Relaxed structures: K2NaVO8

In K2NaVO8, every V atom was replaced by Nb or Ta. Each began in the structure of K2NaVO8, and the atoms and the lattice relaxed within its symmetry.

K2NaVO8 (I-42m), relaxed in optB88-vdW+U (VASP):
{"group": "I-42m", "cell": {"a": 6.626, "c": 7.282}, "sites": [["K", "4d", 0, 0.5, 0.25], ["Na", "2a", 0, 0, 0], ["O", "8i", 0.1338, 0.1338, 0.3022], ["O", "8i", 0.2129, 0.2129, 0.4795], ["V", "2b", 0, 0, 0.5]]}

K2NaVO8 (I-42m), relaxed in AM05 (SIESTA):
{"group": "I-42m", "cell": {"a": 6.615, "c": 7.386}, "sites": [["K", "4d", 0, 0.5, 0.25], ["Na", "2a", 0, 0, 0], ["O", "8i", 0.1337, 0.1337, 0.308], ["O", "8i", 0.2082, 0.2082, 0.4814], ["V", "2b", 0, 0, 0.5]]}

K2NaNbO8 (I-42m), relaxed in PBEsol (our DFT code):
{"group": "I-42m", "cell": {"a": 6.657, "c": 7.543}, "sites": [["K", "4d", 0, 0.5, 0.25], ["Na", "2a", 0, 0, 0], ["Nb", "2b", 0, 0, 0.5], ["O", "8i", 0.1402, 0.1402, 0.3019], ["O", "8i", 0.218, 0.218, 0.4727]]}

K2NaNbO8 (I-42m), relaxed in optB88-vdW+U (VASP):
{"group": "I-42m", "cell": {"a": 6.706, "c": 7.487}, "sites": [["K", "4d", 0, 0.5, 0.25], ["Na", "2a", 0, 0, 0], ["Nb", "2b", 0, 0, 0.5], ["O", "8i", 0.1408, 0.1408, 0.2963], ["O", "8i", 0.221, 0.221, 0.4728]]}

K2NaNbO8 (I-42m), relaxed in AM05 (SIESTA):
{"group": "I-42m", "cell": {"a": 6.69, "c": 7.621}, "sites": [["K", "4d", 0, 0.5, 0.25], ["Na", "2a", 0, 0, 0], ["Nb", "2b", 0, 0, 0.5], ["O", "8i", 0.1402, 0.1402, 0.3033], ["O", "8i", 0.2174, 0.2174, 0.4737]]}

K2NaTaO8 (I-42m), relaxed in PBEsol (our DFT code):
{"group": "I-42m", "cell": {"a": 6.653, "c": 7.577}, "sites": [["K", "4d", 0, 0.5, 0.25], ["Na", "2a", 0, 0, 0], ["O", "8i", 0.1404, 0.1404, 0.3029], ["O", "8i", 0.2183, 0.2183, 0.4744], ["Ta", "2b", 0, 0, 0.5]]}

K2NaTaO8 (I-42m), relaxed in optB88-vdW+U (VASP):
{"group": "I-42m", "cell": {"a": 6.685, "c": 7.503}, "sites": [["K", "4d", 0, 0.5, 0.25], ["Na", "2a", 0, 0, 0], ["O", "8i", 0.1395, 0.1395, 0.2977], ["O", "8i", 0.22, 0.22, 0.4753], ["Ta", "2b", 0, 0, 0.5]]}

K2NaTaO8 (I-42m), relaxed in AM05 (SIESTA):
{"group": "I-42m", "cell": {"a": 6.683, "c": 7.633}, "sites": [["K", "4d", 0, 0.5, 0.25], ["Na", "2a", 0, 0, 0], ["O", "8i", 0.1398, 0.1398, 0.3039], ["O", "8i", 0.2175, 0.2175, 0.4754], ["Ta", "2b", 0, 0, 0.5]]}
